Relaxed crystal structures

NbBr4Cl (P-1), relaxed in r2SCAN+rVV10:
{"group": "P-1", "cell": {"a": 6.35, "b": 6.981, "c": 9.626, "alpha": 108.47, "beta": 90.97, "gamma": 115.66}, "sites": [["Nb", "2i", 0.1072, 0.2198, 0.2214], ["Br", "2i", 0.082, 0.8125, 0.5646], ["Br", "2i", 0.2562, 0.1874, 0.9553], ["Br", "2i", 0.3043, -0.0093, 0.2455], ["Br", "2i", 0.4629, 0.5801, 0.3329], ["Cl", "2i", 0.1094, 0.6236, 0.8525]]}

K3Nb6SBr17 (C2/c), relaxed in r2SCAN+rVV10:
{"group": "C2/c", "cell": {"a": 17.09, "b": 18.613, "c": 9.324, "beta": 90.86}, "sites": [["K", "4e", 0, 0.0434, 0.25], ["K", "8f", 0.2286, 0.4492, 0.1636], ["Nb", "8f", 0.0177, 0.3206, 0.516], ["Nb", "8f", 0.0739, 0.1859, 0.6408], ["Nb", "8f", 0.1284, 0.3237, 0.7605], ["S", "4e", 0, 0.723, 0.25], ["Br", "4e", 0, 0.386, 0.25], ["Br", "8f", 0.0606, 0.4362, 0.8917], ["Br", "8f", 0.0656, 0.1195, 0.8985], ["Br", "8f", 0.0815, 0.2166, 0.3723], ["Br", "8f", 0.1293, 0.2755, 0.0298], ["Br", "8f", 0.1312, 0.0559, 0.5564], ["Br", "8f", 0.1488, 0.3921, 0.5186], ["Br", "8f", 0.2193, 0.2196, 0.6835], ["Br", "8f", 0.2387, 0.1066, 0.1645]]}

Cs2NbSeBr5 (I4mm), relaxed in r2SCAN+rVV10:
{"group": "I4mm", "cell": {"a": 7.501, "c": 10.771}, "sites": [["Cs", "4b", 0, 0.5, 0], ["Nb", "2a", 0, 0, 0.2256], ["Se", "2a", 0, 0, 0.01], ["Br", "2a", 0, 0, 0.4842], ["Br", "8c", 0.2419, 0.2419, 0.2512]]}

NbSeBr3 (P2/c), relaxed in r2SCAN+rVV10:
{"group": "P2/c", "cell": {"a": 6.604, "b": 6.921, "c": 12.538, "beta": 99.07}, "sites": [["Nb", "4g", 0.0709, 0.142, 0.15], ["Se", "4g", 0.1637, 0.4143, 0.2996], ["Br", "4g", 0.1566, 0.1877, 0.5439], ["Br", "4g", 0.2556, 0.0639, 0.8074], ["Br", "4g", 0.3648, 0.2962, 0.0736]]}

Cs2NbSeBr5 (I4mm), relaxed in HSE06+D3:
{"group": "I4mm", "cell": {"a": 7.437, "c": 10.631}, "sites": [["Cs", "4b", 0, 0.5, 0], ["Nb", "2a", 0, 0, 0.2248], ["Se", "2a", 0, 0, 0.0084], ["Br", "2a", 0, 0, 0.4841], ["Br", "8c", 0.2424, 0.2424, 0.2509]]}
